Relaxed structures from a DFT study of one Sc atom on free-standing monolayer 1H-WS2 with one W vacancy

They can include metastable forms and reference structures, such as a clean host or a free molecule. Learned potentials proposed many of the starting structures, and made any amorphous part.

A slab (S54ScW26, net moment 1 μB), relaxed in r2SCAN+rVV10:
81
Lattice="14.2655 8.2362 0 -14.2655 8.2362 0 0 0 17" pbc="T T F"
S 3.16 1.825 6.948
S -0.004 1.958 6.935
S -7.898 4.56 6.933
S -4.745 4.573 6.934
S -1.594 4.641 6.928
S 1.594 4.635 6.933
S 4.744 4.574 6.934
S 7.897 4.56 6.933
S -9.455 7.3 6.933
S -6.323 7.31 6.931
S -3.17 7.34 6.932
S 3.169 7.341 6.931
S 6.322 7.311 6.932
S 9.446 7.295 6.926
S 12.561 7.253 6.933
S 0 7.353 6.932
S -7.932 10.058 6.934
S -4.773 10.056 6.932
S -1.586 10.077 6.935
S 1.587 10.077 6.933
S 4.771 10.058 6.932
S 7.934 10.061 6.936
S -3.225 12.77 6.926
S 3.222 12.773 6.928
S 1.694 15.491 6.935
S 11.11 10.051 6.955
S -0.006 12.833 6.955
W -4.745 2.742 8.5
W 4.747 2.741 8.499
W -1.58 2.834 8.499
W 1.592 2.818 8.499
W -9.474 5.469 8.5
W -6.323 5.483 8.5
W -3.177 5.517 8.5
W -0.001 5.534 8.499
W 3.176 5.521 8.499
W 6.322 5.483 8.5
W 9.474 5.47 8.5
W -11.029 8.206 8.499
W -7.897 8.227 8.5
W -4.755 8.235 8.5
W 4.754 8.237 8.5
W 7.897 8.227 8.5
W 11.007 8.191 8.5
Sc 14.257 8.232 8.499
W -1.588 8.254 8.5
W 1.587 8.255 8.5
W -6.356 10.97 8.5
W -3.192 10.962 8.5
W 0.002 10.993 8.5
W 3.189 10.963 8.5
W 6.354 10.971 8.5
W -1.669 13.673 8.5
W 1.665 13.688 8.499
S 11.111 10.051 10.044
S -0.006 12.833 10.044
S 3.16 1.825 10.05
S -0.004 1.958 10.063
S -7.898 4.56 10.067
S -4.745 4.573 10.066
S -1.593 4.64 10.071
S 1.594 4.634 10.066
S 4.744 4.574 10.065
S 7.897 4.56 10.066
S -9.455 7.3 10.066
S -6.323 7.31 10.068
S -3.17 7.34 10.068
S 3.169 7.341 10.068
S 6.322 7.311 10.067
S 9.446 7.295 10.073
S 12.562 7.253 10.066
S 0 7.353 10.067
S -7.933 10.058 10.065
S -4.773 10.056 10.067
S -1.586 10.077 10.064
S 1.587 10.077 10.066
S 4.771 10.058 10.068
S 7.933 10.061 10.064
S -3.225 12.77 10.074
S 3.222 12.773 10.071
S 1.694 15.491 10.063
